Relaxed crystal structures

CrNb3S6 (P6322), relaxed in r2SCAN:
{"group": "P6_322", "cell": {"a": 5.786, "c": 12.206}, "sites": [["Cr", "2c", "1/3", "2/3", 0.25], ["Nb", "2a", 0, 0, 0], ["Nb", "4f", "1/3", "2/3", 0.5036], ["S", "12i", 0.0035, 0.3349, 0.1288]]}
